Relaxed surfaces of Ni7O8 (Fm-3m)

Miller indices refer to the conventional cell with roughly a = 8.3 Å. A slab's termination, or an adsorbate's site, needn't be the most stable one. Unless it was free, the lattice is the bulk crystal's, which may come from another functional.

A (100) slab (21 Ni and 24 O atoms), relaxed in r2SCAN with the first 15 atoms held:
45
Lattice="5.8332 0 0 0 5.8422 0 0 0 24.4897" pbc="T T F"
O 2.922 2.921 11.118
O 2.921 0 11.307
Ni 1.463 1.461 11.308
Ni 4.379 1.461 11.308
O 0.005 2.921 11.308
Ni 1.463 4.382 11.308
Ni 4.379 4.382 11.308
O 0.004 0 11.497
Ni 0 0 13.372
Ni 2.917 0 13.372
O 1.324 1.326 13.372
O 4.509 1.326 13.371
Ni 0 2.921 13.372
O 1.324 4.516 13.372
O 4.509 4.516 13.371
O 0.017 0 6.949
O 2.937 0 7.212
Ni 1.426 1.409 7.234
Ni 4.45 1.412 7.238
O 0.019 2.921 7.21
Ni 1.426 4.433 7.234
Ni 4.45 4.43 7.238
O 2.934 2.921 7.339
Ni 2.926 0 9.238
O 1.602 1.598 9.25
Ni 0.01 2.921 9.24
Ni 2.927 2.921 9.232
O 1.602 4.244 9.25
O 4.249 1.596 9.251
O 4.249 4.246 9.251
O 5.83 0 15.242
O 2.914 0 15.437
Ni 1.449 1.456 15.445
Ni 4.376 1.456 15.445
O 5.831 2.921 15.436
Ni 1.449 4.386 15.445
Ni 4.376 4.386 15.445
O 2.911 2.921 15.563
Ni 2.906 2.921 17.398
Ni 2.903 0 17.494
O 1.6 1.614 17.463
O 4.211 1.615 17.461
Ni 5.821 2.921 17.494
O 1.6 4.228 17.463
O 4.211 4.228 17.461

A (211) slab (49 Ni and 56 O atoms, net moment 8 μB), relaxed in r2SCAN:
105
Lattice="5.8422 0 0 0 14.3068 0 0 0 25.7611" pbc="T T F"
Ni 4.399 0.22 7.25
O 1.435 3.707 7.231
O 4.403 3.617 7.311
Ni 4.703 7.372 7.527
O 5.77 8.814 7.609
Ni 2.901 4.669 7.848
Ni 0.024 4.703 7.892
O 3.02 8.322 7.939
O 0.02 1.128 7.983
O 3.063 1.295 7.971
Ni 0.1 12.023 8.083
O 4.351 5.798 8.49
O 4.373 13.035 8.459
Ni 1.51 2.339 8.621
O 1.524 5.719 8.587
Ni 1.449 9.361 8.605
Ni 4.393 2.412 8.741
Ni 4.347 9.554 8.713
O 1.366 13.178 8.811
Ni 0.042 0.025 9.498
Ni 2.89 0.005 9.481
O 2.926 3.626 9.539
Ni 2.81 7.122 9.475
O 5.822 10.73 9.499
O 5.79 3.517 9.574
O 2.873 10.597 9.648
O 4.519 1.12 10.215
Ni 4.341 11.936 10.333
O 1.437 1.166 10.355
Ni 1.466 4.722 10.364
Ni 4.358 4.751 10.384
O 1.552 8.452 10.423
O 4.229 8.451 10.445
Ni 1.445 11.922 10.398
O 5.787 13.223 11.036
Ni 0.027 2.358 11.212
O 2.899 5.969 11.171
Ni 2.892 9.529 11.191
Ni 5.819 9.537 11.207
O 2.922 13.117 11.186
O 5.827 5.842 11.344
Ni 1.449 0.009 12.017
Ni 4.359 0.006 12.035
Ni 1.44 7.144 12.033
Ni 4.362 7.146 12.029
O 1.572 10.608 11.967
O 4.222 10.619 11.95
O 1.314 3.681 12.138
O 4.502 3.673 12.137
O 2.904 8.448 12.716
O 5.82 1.183 12.889
Ni 2.907 4.764 12.881
Ni 5.827 4.764 12.881
O 5.82 8.345 12.872
Ni 2.909 11.917 12.881
O 2.904 1.08 13.045
O 1.314 5.847 13.623
O 4.502 5.855 13.625
Ni 1.44 2.384 13.728
Ni 4.362 2.382 13.732
Ni 1.449 9.519 13.744
Ni 4.359 9.522 13.726
O 1.572 13.226 13.794
O 4.222 13.216 13.811
O 5.827 3.686 14.417
Ni 0.027 7.17 14.549
Ni 2.892 -0.001 14.57
O 2.899 3.559 14.59
O 2.922 10.718 14.575
Ni 5.819 14.298 14.554
O 5.787 10.612 14.725
O 1.552 1.076 15.338
O 4.229 1.077 15.316
Ni 1.466 4.806 15.397
Ni 4.358 4.777 15.377
O 1.437 8.362 15.407
Ni 1.445 11.913 15.364
Ni 4.341 11.899 15.428
O 4.519 8.408 15.546
O 2.873 13.238 16.113
O 2.926 5.902 16.222
O 5.79 6.011 16.187
Ni 2.81 2.406 16.286
Ni 0.042 9.503 16.264
Ni 2.89 9.523 16.281
O 5.822 13.105 16.263
Ni 4.393 7.116 17.02
O 1.366 10.657 16.95
Ni 4.347 14.28 17.048
Ni 1.51 7.189 17.14
Ni 1.449 0.167 17.156
O 1.524 3.809 17.174
O 4.351 3.73 17.271
O 4.373 10.8 17.302
Ni 0.1 11.812 17.678
O 3.02 1.206 17.822
O 3.063 8.233 17.791
O 0.02 8.4 17.778
Ni 0.024 4.825 17.869
Ni 2.901 4.859 17.913
O 5.77 0.714 18.152
Ni 4.703 2.156 18.234
O 1.435 5.821 18.53
O 4.403 5.911 18.45
Ni 4.399 9.308 18.511

A (210) slab (42 Ni and 48 O atoms, net moment 2 μB), relaxed in r2SCAN with the first 32 atoms held:
90
Lattice="8.2558 0 0 4.1215 9.236 0 0 0 24.3809" pbc="T T F"
O 8.258 3.867 10.011
O 4.132 1.011 10.68
Ni 2.067 0.925 10.849
Ni 6.195 0.925 10.849
O 6.382 5.543 10.849
Ni 8.256 5.543 10.849
O 10.13 5.543 10.85
O 8.258 0.84 11.019
O 8.253 7.22 11.687
O 2.064 2.772 11.771
Ni 4.128 2.772 11.772
O 6.192 2.772 11.772
Ni 8.256 2.772 11.772
Ni 6.189 7.39 11.772
Ni 10.316 7.39 11.772
O 4.124 7.559 11.856
O 8.253 4.703 12.525
Ni 0 0 12.694
O 1.874 0 12.694
O 6.382 0 12.694
Ni 2.061 4.618 12.694
Ni 6.189 4.618 12.694
O 4.124 4.533 12.864
O 8.253 1.677 13.532
Ni 2.061 1.846 13.617
Ni 6.189 1.846 13.617
Ni 4.121 6.464 13.617
O 6.185 6.464 13.616
Ni 8.249 6.464 13.617
O 10.314 6.464 13.617
O 4.124 2.016 13.701
O 4.119 8.396 14.37
O 8.376 3.139 6.984
Ni 1.972 2.831 7.306
O 5.893 7.536 7.259
Ni 4.098 7.552 7.318
O 10.525 7.569 7.302
O 4.022 2.797 7.366
Ni 6.621 2.784 7.392
Ni 4.143 4.549 8.129
O 6.132 4.543 8.129
Ni 8.31 4.682 8.113
Ni 6.245 9.198 8.08
Ni 10.3 9.23 8.108
O 12.283 9.213 8.134
O 4.172 0.136 8.21
O 2.152 4.61 8.159
O 4.125 6.38 8.802
O 6.005 1.79 8.934
Ni 6.195 6.455 8.907
Ni 10.321 6.468 8.947
O 2.264 1.789 8.978
Ni 4.127 1.836 8.968
O 8.253 6.378 9.161
O 4.131 3.502 9.872
Ni 4.125 8.32 9.929
O 6.175 8.315 9.931
Ni 8.252 8.315 9.929
Ni 2.076 3.704 9.95
Ni 6.186 3.717 9.953
O 10.322 8.32 9.954
O 2.247 3.684 14.499
Ni 4.115 3.684 14.531
O 5.986 3.689 14.514
Ni 6.22 8.316 14.511
O 8.248 8.286 14.544
Ni 10.291 8.309 14.519
O 4.12 5.371 15.378
Ni 4.126 0.876 15.507
O 6.19 0.964 15.492
Ni 8.238 0.952 15.521
Ni 6.173 5.584 15.525
Ni 10.316 5.562 15.511
O 2.055 0.964 15.565
O 8.242 5.718 15.584
O 4.052 2.817 16.219
Ni 2.002 2.795 16.321
Ni 6.289 2.807 16.296
O 6.415 7.417 16.321
O 10.126 7.376 16.299
Ni 8.278 7.436 16.368
O 8.336 2.73 16.484
Ni 8.211 4.52 17.114
O 2.084 4.475 17.187
Ni 4.126 4.545 17.197
O 6.153 4.498 17.214
Ni 5.83 8.981 17.157
Ni 10.414 9.044 17.188
O 8.38 9.079 17.202
O 8.153 0.06 17.277

A (210) slab (42 Ni and 48 O atoms, net moment 0.4 μB), relaxed in r2SCAN with the first 32 atoms held:
90
Lattice="8.2558 0 0 4.1215 9.236 0 0 0 24.3809" pbc="T T F"
O 8.258 3.867 10.011
O 4.132 1.011 10.68
Ni 2.067 0.925 10.849
Ni 6.195 0.925 10.849
O 6.382 5.543 10.849
Ni 8.256 5.543 10.849
O 10.13 5.543 10.85
O 8.258 0.84 11.019
O 8.253 7.22 11.687
O 2.064 2.772 11.771
Ni 4.128 2.772 11.772
O 6.192 2.772 11.772
Ni 8.256 2.772 11.772
Ni 6.189 7.39 11.772
Ni 10.316 7.39 11.772
O 4.124 7.559 11.856
O 8.253 4.703 12.525
Ni 0 0 12.694
O 1.874 0 12.694
O 6.382 0 12.694
Ni 2.061 4.618 12.694
Ni 6.189 4.618 12.694
O 4.124 4.533 12.864
O 8.253 1.677 13.532
Ni 2.061 1.846 13.617
Ni 6.189 1.846 13.617
Ni 4.121 6.464 13.617
O 6.185 6.464 13.616
Ni 8.249 6.464 13.617
O 10.314 6.464 13.617
O 4.124 2.016 13.701
O 4.119 8.396 14.37
O 8.38 3.117 6.967
Ni 1.99 2.844 7.293
O 4.027 2.758 7.344
Ni 4.076 7.573 7.322
O 5.868 7.562 7.26
O 10.489 7.614 7.323
Ni 6.616 2.79 7.373
Ni 6.169 0.004 8.118
O 8.078 0.006 8.137
Ni 4.155 4.555 8.128
O 6.193 4.557 8.134
Ni 8.305 4.665 8.106
Ni 6.265 9.205 8.08
O 4.208 0.112 8.214
O 2.106 4.618 8.158
O 4.116 6.446 8.835
O 6.012 1.766 8.913
Ni 6.189 6.457 8.906
O 2.272 1.776 8.964
Ni 4.134 1.827 8.955
Ni 10.313 6.462 8.952
O 8.247 6.383 9.166
O 4.136 3.491 9.856
Ni 2.077 3.704 9.943
Ni 4.118 8.312 9.922
O 6.171 8.322 9.923
Ni 8.25 8.311 9.938
Ni 6.192 3.721 9.953
O 10.315 8.318 9.967
O 2.253 3.681 14.509
Ni 4.123 3.685 14.531
O 5.992 3.694 14.506
Ni 6.219 8.313 14.506
O 8.241 8.283 14.546
Ni 10.289 8.311 14.513
O 4.124 5.371 15.377
O 2.043 0.921 15.541
Ni 4.113 0.884 15.51
O 6.184 0.958 15.471
Ni 8.224 0.974 15.492
Ni 6.177 5.572 15.524
Ni 10.324 5.563 15.526
O 8.246 5.719 15.582
O 4.127 2.818 16.214
Ni 1.964 2.795 16.314
Ni 6.254 2.812 16.308
O 6.419 7.407 16.319
O 10.128 7.383 16.286
Ni 8.283 7.434 16.361
O 8.242 2.725 16.46
Ni 8.22 4.509 17.105
Ni 5.745 8.927 17.111
O 2.079 4.515 17.213
Ni 4.098 4.541 17.2
O 6.151 4.523 17.216
O 8.409 9.072 17.189
Ni 10.396 9.063 17.174
O 8.137 0.114 17.261

A (311) slab (35 Ni and 40 O atoms, net moment 1.1 μB), relaxed in r2SCAN with the first 27 atoms held:
75
Lattice="5.8422 0 0 -2.9211 9.6828 0 0 0 26.2429" pbc="T T F"
Ni 1.461 0.435 11.171
Ni 4.382 0.435 11.171
Ni 0 5.277 11.171
Ni 2.921 5.277 11.171
O -1.326 6.475 11.735
O 1.326 6.475 11.735
O 0 1.755 11.793
O 2.921 1.673 11.963
Ni 1.461 3.073 12.414
Ni 4.382 3.073 12.414
Ni 0 7.915 12.414
O 0 4.474 12.864
O 2.921 4.392 13.035
O -1.326 9.355 13.092
O 1.326 9.355 13.092
Ni 0 0.87 13.657
Ni 2.921 0.87 13.657
Ni -1.461 5.712 13.657
Ni 1.461 5.712 13.657
O 1.595 2.068 14.222
O 4.247 2.068 14.222
O 0 7.031 14.279
O 2.921 6.949 14.45
Ni 2.921 3.509 14.901
Ni -1.461 8.35 14.901
Ni 1.461 8.35 14.901
O 2.921 0.068 15.351
O 0 1.095 7.109
Ni 1.442 2.288 7.605
Ni 4.4 2.288 7.605
Ni 2.921 7.369 7.633
O 2.921 3.587 7.79
O 0 3.581 8.143
O -1.5 8.468 8.135
O 1.5 8.468 8.135
Ni 0 0.063 8.655
Ni 1.494 4.753 8.708
Ni 4.349 4.753 8.708
Ni 0 9.634 8.682
O 2.921 6.118 9.148
O 1.413 1.23 9.29
O 4.429 1.23 9.29
O 0 6.049 9.445
Ni -1.449 7.492 9.928
Ni 1.449 7.492 9.928
Ni 0 2.629 9.965
O 2.921 8.876 10.353
O 0 8.801 10.55
O 1.34 4.086 10.61
O 4.502 4.086 10.61
O 2.921 9.651 15.516
O 1.596 4.947 15.57
O 4.246 4.947 15.57
Ni 1.439 1.315 16.144
Ni 4.403 1.315 16.144
Ni 2.921 6.136 16.131
Ni 0 6.139 16.152
O 2.921 2.631 16.7
O -1.594 7.346 16.692
O 1.594 7.346 16.692
O 0 2.635 16.779
Ni 1.432 3.901 17.445
Ni 4.41 3.901 17.445
Ni 2.921 8.776 17.544
O 2.921 5.273 17.811
O 1.379 0.577 17.987
O 4.463 0.577 17.987
O 0 5.406 18.035
Ni 2.921 1.65 18.546
Ni 0 1.724 18.581
Ni -1.52 6.532 18.553
Ni 1.52 6.532 18.553
O 1.496 2.766 19.034
O 4.346 2.766 19.034
O 2.921 7.629 19.114
